Relaxed structures: CuGePS

In CuGePS, one Ge atom in 13 was replaced by Ga or Sn. All runs used one cell of 52 atoms, in which the atoms and the lattice relaxed.

CuGePS (R3m), relaxed in N12 (VASP):
{"group": "R3m", "cell": {"a": 3.725, "c": 18.355}, "sites": [["Cu", "3a", 0, 0, 0.0001], ["Ge", "3a", 0, 0, 0.4917], ["P", "3a", 0, 0, 0.8785], ["S", "3a", 0, 0, 0.3726]]}

CuGePS (R3m), relaxed in rev-vdW-DF2 (CP2K):
{"group": "R3m", "cell": {"a": 3.798, "c": 18.634}, "sites": [["Cu", "3a", 0, 0, 0.0005], ["Ge", "3a", 0, 0, 0.4919], ["P", "3a", 0, 0, 0.8798], ["S", "3a", 0, 0, 0.3707]]}

Ga substituting for Ge in CuGePS (R3m), 1 in 13, relaxed in r2SCAN (our DFT code):
{"group": "R3", "cell": {"a": 13.496, "c": 18.479}, "sites": [["Cu", "3a", 0, 0, 0.8467], ["Cu", "9b", 0.0253, 0.4359, 0.5133], ["Cu", "9b", 0.0517, 0.8709, 0.1795], ["Cu", "9b", 0.103, 0.7446, 0.5131], ["Cu", "9b", 0.1789, 0.0516, 0.5135], ["Ga", "3a", 0, 0, 0.3549], ["Ge", "9b", 0.0264, 0.4376, 0.0204], ["Ge", "9b", 0.051, 0.8719, 0.6873], ["Ge", "9b", 0.1018, 0.741, 0.0198], ["Ge", "9b", 0.1797, 0.0504, 0.0208], ["P", "3a", 0, 0, 0.9674], ["P", "9b", 0.0246, 0.436, 0.6341], ["P", "9b", 0.0518, 0.872, 0.3006], ["P", "9b", 0.1035, 0.7443, 0.634], ["P", "9b", 0.1798, 0.051, 0.6341], ["S", "3a", 0, 0, 0.4757], ["S", "9b", 0.0261, 0.4353, 0.1406], ["S", "9b", 0.0511, 0.8715, 0.8074], ["S", "9b", 0.1026, 0.7431, 0.1399], ["S", "9b", 0.1789, 0.0511, 0.1407]]}

Ga substituting for Ge in CuGePS (R3m), 1 in 13, relaxed in PBEsol (our DFT code):
{"group": "R3", "cell": {"a": 13.441, "c": 18.352}, "sites": [["Cu", "3a", 0, 0, 0.1546], ["Cu", "9b", 0.025, 0.5887, 0.8215], ["Cu", "9b", 0.0517, 0.1792, 0.4877], ["Cu", "9b", 0.1026, 0.3586, 0.8213], ["Cu", "9b", 0.1807, 0.129, 0.8218], ["Ga", "3a", 0, 0, 0.6447], ["Ge", "9b", 0.0275, 0.5923, 0.3133], ["Ge", "9b", 0.0504, 0.1797, 0.9789], ["Ge", "9b", 0.1043, 0.3598, 0.3126], ["Ge", "9b", 0.1791, 0.1282, 0.3124], ["P", "3a", 0, 0, 0.0332], ["P", "9b", 0.0258, 0.589, 0.7001], ["P", "9b", 0.051, 0.1798, 0.3666], ["P", "9b", 0.1027, 0.3579, 0.6999], ["P", "9b", 0.1795, 0.1277, 0.7001], ["S", "3a", 0, 0, 0.5229], ["S", "9b", 0.0261, 0.5902, 0.1918], ["S", "9b", 0.0511, 0.1789, 0.8575], ["S", "9b", 0.102, 0.3595, 0.191], ["S", "9b", 0.1796, 0.1286, 0.1909]]}

Ga substituting for Ge in CuGePS (R3m), 1 in 13, relaxed in N12 (VASP):
{"group": "R3", "cell": {"a": 13.413, "c": 18.378}, "sites": [["Cu", "3a", 0, 0, 0.8456], ["Cu", "9b", 0.0252, 0.4363, 0.5126], ["Cu", "9b", 0.0518, 0.8714, 0.1791], ["Cu", "9b", 0.1027, 0.7447, 0.5124], ["Cu", "9b", 0.1789, 0.0515, 0.513], ["Ga", "3a", 0, 0, 0.3557], ["Ge", "9b", 0.0266, 0.4375, 0.0208], ["Ge", "9b", 0.0508, 0.8717, 0.6875], ["Ge", "9b", 0.1019, 0.741, 0.0204], ["Ge", "9b", 0.1796, 0.0504, 0.0209], ["P", "3a", 0, 0, 0.9677], ["P", "9b", 0.0246, 0.4362, 0.6347], ["P", "9b", 0.0519, 0.872, 0.3012], ["P", "9b", 0.1033, 0.7442, 0.6345], ["P", "9b", 0.1799, 0.0509, 0.6348], ["S", "3a", 0, 0, 0.476], ["S", "9b", 0.0259, 0.4351, 0.1404], ["S", "9b", 0.0508, 0.8712, 0.8069], ["S", "9b", 0.1027, 0.7433, 0.1398], ["S", "9b", 0.1789, 0.0513, 0.1402]]}

Ga substituting for Ge in CuGePS (R3m), 1 in 13, relaxed in HSE06 (our DFT code):
{"group": "R3", "cell": {"a": 13.537, "c": 18.578}, "sites": [["Cu", "3a", 0, 0, 0.1538], ["Cu", "9b", 0.025, 0.5886, 0.8207], ["Cu", "9b", 0.0516, 0.1789, 0.487], ["Cu", "9b", 0.1026, 0.3586, 0.8205], ["Cu", "9b", 0.181, 0.1293, 0.8209], ["Ga", "3a", 0, 0, 0.6443], ["Ge", "9b", 0.0274, 0.5923, 0.3132], ["Ge", "9b", 0.0503, 0.1797, 0.9788], ["Ge", "9b", 0.1043, 0.3597, 0.3125], ["Ge", "9b", 0.1791, 0.1282, 0.3123], ["P", "3a", 0, 0, 0.0314], ["P", "9b", 0.0258, 0.5889, 0.6982], ["P", "9b", 0.051, 0.1798, 0.3647], ["P", "9b", 0.1027, 0.3579, 0.6981], ["P", "9b", 0.1804, 0.1284, 0.6985], ["S", "3a", 0, 0, 0.5246], ["S", "9b", 0.0263, 0.5904, 0.1946], ["S", "9b", 0.0511, 0.1789, 0.8605], ["S", "9b", 0.1019, 0.3594, 0.1938], ["S", "9b", 0.1796, 0.1286, 0.1938]]}

Sn substituting for Ge in CuGePS (R3m), 1 in 13, relaxed in r2SCAN (our DFT code):
{"group": "R3", "cell": {"a": 13.563, "c": 18.513}, "sites": [["Cu", "3a", 0, 0, 0.8469], ["Cu", "9b", 0.0252, 0.4361, 0.5136], ["Cu", "9b", 0.0522, 0.8704, 0.1773], ["Cu", "9b", 0.1038, 0.7448, 0.5136], ["Cu", "9b", 0.1818, 0.0524, 0.5153], ["Ge", "9b", 0.0236, 0.434, 0.0213], ["Ge", "9b", 0.0506, 0.8714, 0.6881], ["Ge", "9b", 0.0995, 0.7425, 0.0198], ["Ge", "9b", 0.1791, 0.0498, 0.0206], ["P", "3a", 0, 0, 0.9671], ["P", "9b", 0.0249, 0.4364, 0.6338], ["P", "9b", 0.0553, 0.8648, 0.2974], ["P", "9b", 0.1048, 0.7458, 0.6337], ["P", "9b", 0.1791, 0.0502, 0.6351], ["S", "3a", 0, 0, 0.4828], ["S", "9b", 0.026, 0.4351, 0.1408], ["S", "9b", 0.0511, 0.8716, 0.8076], ["S", "9b", 0.1024, 0.7416, 0.1392], ["S", "9b", 0.1792, 0.0512, 0.1402], ["Sn", "3a", 0, 0, 0.3542]]}

Sn substituting for Ge in CuGePS (R3m), 1 in 13, relaxed in PBEsol (our DFT code):
{"group": "R3", "cell": {"a": 13.514, "c": 18.371}, "sites": [["Cu", "3a", 0, 0, 0.3854], ["Cu", "9b", 0.0257, 0.5887, 0.0521], ["Cu", "9b", 0.0524, 0.1817, 0.717], ["Cu", "9b", 0.1028, 0.3585, 0.0521], ["Cu", "9b", 0.1814, 0.1294, 0.0551], ["Ge", "9b", 0.0237, 0.5908, 0.5441], ["Ge", "9b", 0.0498, 0.1791, 0.21], ["Ge", "9b", 0.1007, 0.357, 0.5424], ["Ge", "9b", 0.1793, 0.1287, 0.5424], ["P", "3a", 0, 0, 0.2643], ["P", "9b", 0.0257, 0.5876, 0.931], ["P", "9b", 0.0502, 0.1791, 0.5962], ["P", "9b", 0.103, 0.3581, 0.931], ["P", "9b", 0.1907, 0.1353, 0.9342], ["S", "3a", 0, 0, 0.7462], ["S", "9b", 0.0274, 0.5917, 0.423], ["S", "9b", 0.0513, 0.1793, 0.0887], ["S", "9b", 0.1019, 0.3594, 0.4212], ["S", "9b", 0.1795, 0.1284, 0.4212], ["Sn", "3a", 0, 0, 0.8764]]}

Sn substituting for Ge in CuGePS (R3m), 1 in 13, relaxed in N12 (VASP):
{"group": "R3", "cell": {"a": 13.481, "c": 18.401}, "sites": [["Cu", "3a", 0, 0, 0.5384], ["Cu", "9b", 0.0252, 0.4367, 0.2051], ["Cu", "9b", 0.0525, 0.8707, 0.8691], ["Cu", "9b", 0.1039, 0.7451, 0.2052], ["Cu", "9b", 0.1815, 0.052, 0.2067], ["Ge", "9b", 0.0236, 0.4338, 0.7138], ["Ge", "9b", 0.0504, 0.8712, 0.3806], ["Ge", "9b", 0.0996, 0.7425, 0.7126], ["Ge", "9b", 0.179, 0.05, 0.7134], ["P", "3a", 0, 0, 0.66], ["P", "9b", 0.0252, 0.4367, 0.3267], ["P", "9b", 0.0553, 0.8648, 0.9904], ["P", "9b", 0.1047, 0.7457, 0.3267], ["P", "9b", 0.1789, 0.05, 0.3279], ["S", "3a", 0, 0, 0.1747], ["S", "9b", 0.0258, 0.4347, 0.8327], ["S", "9b", 0.0508, 0.8714, 0.4995], ["S", "9b", 0.1024, 0.7416, 0.8314], ["S", "9b", 0.1791, 0.0515, 0.8323], ["Sn", "3a", 0, 0, 0.0467]]}

Sn substituting for Ge in CuGePS (R3m), 1 in 13, relaxed in HSE06 (our DFT code):
{"group": "R3", "cell": {"a": 13.603, "c": 18.603}, "sites": [["Cu", "3a", 0, 0, 0.5388], ["Cu", "9b", 0.0252, 0.4361, 0.2054], ["Cu", "9b", 0.0521, 0.8704, 0.8693], ["Cu", "9b", 0.1038, 0.7447, 0.2054], ["Cu", "9b", 0.1819, 0.0524, 0.207], ["Ge", "9b", 0.0235, 0.434, 0.714], ["Ge", "9b", 0.0506, 0.8714, 0.3807], ["Ge", "9b", 0.0995, 0.7425, 0.7125], ["Ge", "9b", 0.1791, 0.0499, 0.7134], ["P", "3a", 0, 0, 0.6606], ["P", "9b", 0.025, 0.4364, 0.3272], ["P", "9b", 0.0552, 0.8649, 0.991], ["P", "9b", 0.1048, 0.7458, 0.3272], ["P", "9b", 0.1789, 0.0502, 0.3284], ["S", "3a", 0, 0, 0.1739], ["S", "9b", 0.026, 0.4351, 0.8319], ["S", "9b", 0.0511, 0.8716, 0.4987], ["S", "9b", 0.1022, 0.7416, 0.8304], ["S", "9b", 0.1791, 0.0512, 0.8314], ["Sn", "3a", 0, 0, 0.047]]}

Sn substituting for Ge in CuGePS (R3m), 1 in 13, relaxed in rev-vdW-DF2 (CP2K):
{"group": "R3", "cell": {"a": 13.742, "c": 18.69}, "sites": [["Cu", "3a", 0, 0, 0.1542], ["Cu", "9b", 0.0269, 0.591, 0.8208], ["Cu", "9b", 0.0519, 0.1823, 0.4859], ["Cu", "9b", 0.1017, 0.3589, 0.8208], ["Cu", "9b", 0.1812, 0.1309, 0.8239], ["Ge", "9b", 0.0236, 0.5906, 0.3134], ["Ge", "9b", 0.0498, 0.1791, 0.9792], ["Ge", "9b", 0.101, 0.3569, 0.3119], ["Ge", "9b", 0.1793, 0.1286, 0.3119], ["P", "3a", 0, 0, 0.0335], ["P", "9b", 0.0259, 0.5878, 0.7002], ["P", "9b", 0.0503, 0.1792, 0.3656], ["P", "9b", 0.1028, 0.3582, 0.7002], ["P", "9b", 0.1903, 0.1354, 0.7034], ["S", "3a", 0, 0, 0.5154], ["S", "9b", 0.0273, 0.5914, 0.1926], ["S", "9b", 0.0502, 0.1793, 0.8581], ["S", "9b", 0.1031, 0.3592, 0.1909], ["S", "9b", 0.1797, 0.1276, 0.1909], ["Sn", "3a", 0, 0, 0.6454]]}
